Relaxed structures from a DFT study of H2O adsorbed on α-cristobalite SiO2(101) with 4.9 Cl per nm²

They can include metastable forms and reference structures, such as a clean host or a free molecule. Learned potentials proposed many of the starting structures, and made any amorphous part.

A slab (Cl8H10O57Si32), relaxed in r2SCAN+rVV10 with the first 40 atoms held:
107
Lattice="12.8567 0 0 -2.0524 12.6918 0 0 0 26" pbc="T T F"
H 7.08 2.814 5
H 3.353 5.987 5
H -0.375 9.16 5
H 8.755 12.333 5
H 1.73 0.184 5.474
H 10.859 3.357 5.474
H 7.132 6.53 5.474
H 3.405 9.703 5.474
O 5.86 1.102 6.332
O 2.133 4.275 6.332
O 11.262 7.448 6.332
O 7.535 10.621 6.332
Si 6.589 2.542 6.355
Si 2.862 5.715 6.355
Si -0.866 8.888 6.355
Si 8.264 12.061 6.355
Si 2.254 0.294 6.843
O 9.267 0.518 6.773
Si 11.383 3.467 6.843
O 5.539 3.691 6.773
Si 7.656 6.64 6.843
O 1.812 6.864 6.773
Si 3.929 9.813 6.843
O 10.941 10.037 6.773
O 0 2.816 6.898
O 9.129 5.989 6.898
O 5.402 9.162 6.898
O 1.675 12.335 6.898
Si 5.232 0.017 7.345
O 2.383 1.84 7.29
Si 1.505 3.19 7.345
O 11.512 5.013 7.29
Si 10.634 6.363 7.345
O 7.785 8.186 7.29
Si 6.907 9.536 7.345
O 4.058 11.358 7.29
O 7.806 2.577 7.414
O 4.078 5.75 7.414
O 0.351 8.923 7.414
O 9.48 12.096 7.414
Si 9.103 1.718 7.841
Si 5.376 4.892 7.845
Si 1.649 8.064 7.842
Si 10.778 11.237 7.842
O 10.407 2.674 7.866
O 6.681 5.846 7.865
O 2.952 9.02 7.866
O -0.775 12.192 7.866
O 5.259 0.647 8.834
O 1.539 3.82 8.833
O 10.672 6.994 8.834
O 6.941 10.171 8.834
O 8.906 1.106 9.319
O 5.179 4.3 9.331
O 1.453 7.456 9.325
O 10.578 10.628 9.321
Si 4.775 0.366 10.348
Si 1.067 3.531 10.347
O 5.783 8.401 10.343
Si 6.464 9.865 10.346
O 0.331 2.095 10.372
O 9.511 5.259 10.392
Si 10.202 6.714 10.351
O 2.011 11.608 10.374
O 11.059 0.593 10.773
Si 9.579 1.241 10.781
O 3.717 1.489 10.808
O 7.351 3.797 10.752
Si 5.858 4.417 10.794
O 0.016 4.673 10.8
O 3.622 6.976 10.768
Si 2.142 7.607 10.779
O 9.146 7.841 10.811
O -0.127 10.118 10.771
Si -1.602 10.775 10.781
O 5.4 10.983 10.82
O 9.723 2.791 11.209
O 2.263 9.155 11.211
O -1.455 12.326 11.2
O 6.044 0.419 11.345
Si 12.54 0.955 11.305
Si 8.828 4.124 11.307
O 5.98 5.959 11.261
Si 5.102 7.305 11.318
Si 1.352 10.477 11.308
O 2.323 3.591 11.351
O 11.469 6.795 11.353
O 7.721 9.943 11.357
O 8.643 0.451 11.823
O 4.966 3.566 11.82
Si -0.125 5.913 11.821
O 1.215 6.812 11.839
Si 8.995 9.081 11.839
O 10.319 9.998 11.835
Si 5.257 12.239 11.832
Si 3.594 2.73 11.85
Cl 12.457 1.581 13.227
Cl 8.741 4.741 13.234
Cl 5.08 8.077 13.189
Cl 1.263 11.094 13.232
O 3.347 5.337 13.44
H 2.48 5.747 13.521
Cl 3.309 2.016 13.716
Cl -0.392 5.268 13.719
Cl 8.728 8.426 13.727
Cl 4.966 11.627 13.732
H 3.713 5.349 14.329

A slab (Cl8H10O57Si32), relaxed in r2SCAN+rVV10 with the first 40 atoms held:
107
Lattice="12.8567 0 0 -2.0524 12.6918 0 0 0 26" pbc="T T F"
H 7.08 2.814 5
H 3.353 5.987 5
H -0.375 9.16 5
H 8.755 12.333 5
H 1.73 0.184 5.474
H 10.859 3.357 5.474
H 7.132 6.53 5.474
H 3.405 9.703 5.474
O 5.86 1.102 6.332
O 2.133 4.275 6.332
O 11.262 7.448 6.332
O 7.535 10.621 6.332
Si 6.589 2.542 6.355
Si 2.862 5.715 6.355
Si -0.866 8.888 6.355
Si 8.264 12.061 6.355
Si 2.254 0.294 6.843
O 9.267 0.518 6.773
Si 11.383 3.467 6.843
O 5.539 3.691 6.773
Si 7.656 6.64 6.843
O 1.812 6.864 6.773
Si 3.929 9.813 6.843
O 10.941 10.037 6.773
O 0 2.816 6.898
O 9.129 5.989 6.898
O 5.402 9.162 6.898
O 1.675 12.335 6.898
Si 5.232 0.017 7.345
O 2.383 1.84 7.29
Si 1.505 3.19 7.345
O 11.512 5.013 7.29
Si 10.634 6.363 7.345
O 7.785 8.186 7.29
Si 6.907 9.536 7.345
O 4.058 11.358 7.29
O 7.806 2.577 7.414
O 4.078 5.75 7.414
O 0.351 8.923 7.414
O 9.48 12.096 7.414
Si 9.104 1.718 7.843
Si 5.376 4.891 7.842
Si 1.649 8.064 7.841
Si 10.778 11.238 7.845
O 10.407 2.674 7.867
O 6.679 5.847 7.866
O 2.952 9.02 7.866
O -0.773 12.192 7.865
O 5.27 0.647 8.835
O 1.538 3.823 8.834
O 10.661 6.992 8.834
O 6.942 10.166 8.833
O 8.907 1.11 9.325
O 5.176 4.282 9.321
O 1.452 7.452 9.319
O 10.581 10.646 9.331
O 0.384 2.051 10.346
Si 1.063 3.515 10.347
Si 10.178 6.708 10.348
Si 6.471 9.874 10.347
Si 4.803 0.366 10.351
O 9.469 5.257 10.371
O 5.736 8.438 10.37
O 2.061 11.601 10.392
O -0.101 10.143 10.75
O 11.077 0.628 10.766
Si 9.597 1.258 10.779
O 3.746 1.491 10.813
O 7.329 3.77 10.769
Si 5.853 4.427 10.78
O -0.002 4.632 10.823
O 3.606 6.937 10.772
Si 2.126 7.585 10.781
O 9.118 7.827 10.811
Si -1.596 10.76 10.794
O 5.419 11.015 10.803
O 9.717 2.805 11.214
O 6 5.978 11.201
O 2.268 9.134 11.213
Si 12.557 0.956 11.319
Si 8.808 4.129 11.307
O 11.447 6.761 11.345
Si 5.087 7.299 11.304
Si 1.374 10.469 11.308
O -1.476 12.301 11.266
O 6.071 0.449 11.351
O 2.322 3.595 11.356
O 7.728 9.932 11.35
O 8.673 0.46 11.84
Si 3.595 2.733 11.84
O 4.919 3.649 11.835
Si -0.144 5.889 11.833
O 1.19 6.792 11.822
O 10.372 9.904 11.818
Si 5.279 12.256 11.822
Si 8.997 9.07 11.851
Cl 12.528 1.727 13.191
Cl 8.719 4.747 13.231
Cl 5.005 7.927 13.226
Cl 1.285 11.088 13.233
O 8.753 11.672 13.439
H 7.895 12.104 13.497
Cl 3.325 2.081 13.729
Cl -0.435 5.28 13.733
Cl 8.713 8.357 13.716
Cl 5.007 11.614 13.721
H 9.102 11.689 14.335

A slab (Cl8H10O57Si32), relaxed in r2SCAN+rVV10 with the first 40 atoms held:
107
Lattice="12.8567 0 0 -2.0524 12.6918 0 0 0 26" pbc="T T F"
H 7.08 2.814 5
H 3.353 5.987 5
H -0.375 9.16 5
H 8.755 12.333 5
H 1.73 0.184 5.474
H 10.859 3.357 5.474
H 7.132 6.53 5.474
H 3.405 9.703 5.474
O 5.86 1.102 6.332
O 2.133 4.275 6.332
O 11.262 7.448 6.332
O 7.535 10.621 6.332
Si 6.589 2.542 6.355
Si 2.862 5.715 6.355
Si -0.866 8.888 6.355
Si 8.264 12.061 6.355
Si 2.254 0.294 6.843
O 9.267 0.518 6.773
Si 11.383 3.467 6.843
O 5.539 3.691 6.773
Si 7.656 6.64 6.843
O 1.812 6.864 6.773
Si 3.929 9.813 6.843
O 10.941 10.037 6.773
O 0 2.816 6.898
O 9.129 5.989 6.898
O 5.402 9.162 6.898
O 1.675 12.335 6.898
Si 5.232 0.017 7.345
O 2.383 1.84 7.29
Si 1.505 3.19 7.345
O 11.512 5.013 7.29
Si 10.634 6.363 7.345
O 7.785 8.186 7.29
Si 6.907 9.536 7.345
O 4.058 11.358 7.29
O 7.806 2.577 7.414
O 4.078 5.75 7.414
O 0.351 8.923 7.414
O 9.48 12.096 7.414
Si 9.104 1.719 7.845
Si 5.376 4.891 7.843
Si 1.648 8.064 7.842
Si 10.778 11.237 7.841
O 10.409 2.673 7.865
O 6.679 5.847 7.866
O 2.952 9.019 7.866
O -0.775 12.193 7.866
O 5.268 0.646 8.834
O 1.543 3.82 8.835
O 10.668 6.998 8.834
O 6.934 10.166 8.834
O 8.906 1.127 9.331
O 5.18 4.284 9.325
O 1.448 7.455 9.321
O 10.581 10.625 9.319
Si 4.796 0.356 10.348
O 9.515 5.225 10.344
Si 10.193 6.69 10.346
Si 6.451 9.883 10.348
O 0.385 2.083 10.391
Si 1.075 3.539 10.351
O 5.741 8.432 10.371
O 2.009 11.611 10.371
O 11.08 0.624 10.751
Si 9.586 1.242 10.794
O 3.745 1.497 10.801
O 7.351 3.803 10.764
Si 5.87 4.433 10.779
O 0.018 4.665 10.812
O 3.602 6.944 10.768
Si 2.126 7.6 10.78
O 9.127 7.806 10.822
O -0.122 10.111 10.771
Si -1.602 10.758 10.781
O 5.391 11.003 10.81
O 5.991 5.98 11.213
O 2.272 9.151 11.201
O -1.459 12.308 11.211
Si 12.556 0.95 11.307
O 9.706 2.783 11.264
Si 8.831 4.13 11.317
Si 5.081 7.303 11.307
O 7.72 9.935 11.344
Si 1.359 10.472 11.304
O 6.052 0.415 11.352
O 2.342 3.62 11.353
O 11.452 6.769 11.355
O 8.696 0.388 11.819
Si 3.605 2.739 11.821
O 4.945 3.636 11.838
Si -0.132 5.906 11.839
O 1.192 6.822 11.835
Si 8.985 9.063 11.832
O 10.319 9.966 11.822
Si 5.27 12.246 11.851
Cl 12.469 1.569 13.233
Cl 8.805 4.905 13.188
Cl 4.991 7.922 13.23
Cl 1.274 11.099 13.226
O 7.087 2.159 13.435
H 6.214 2.553 13.532
Cl 3.338 2.094 13.72
Cl -0.402 5.254 13.728
Cl 8.694 8.455 13.733
Cl 4.985 11.531 13.717
H 7.47 2.185 14.315
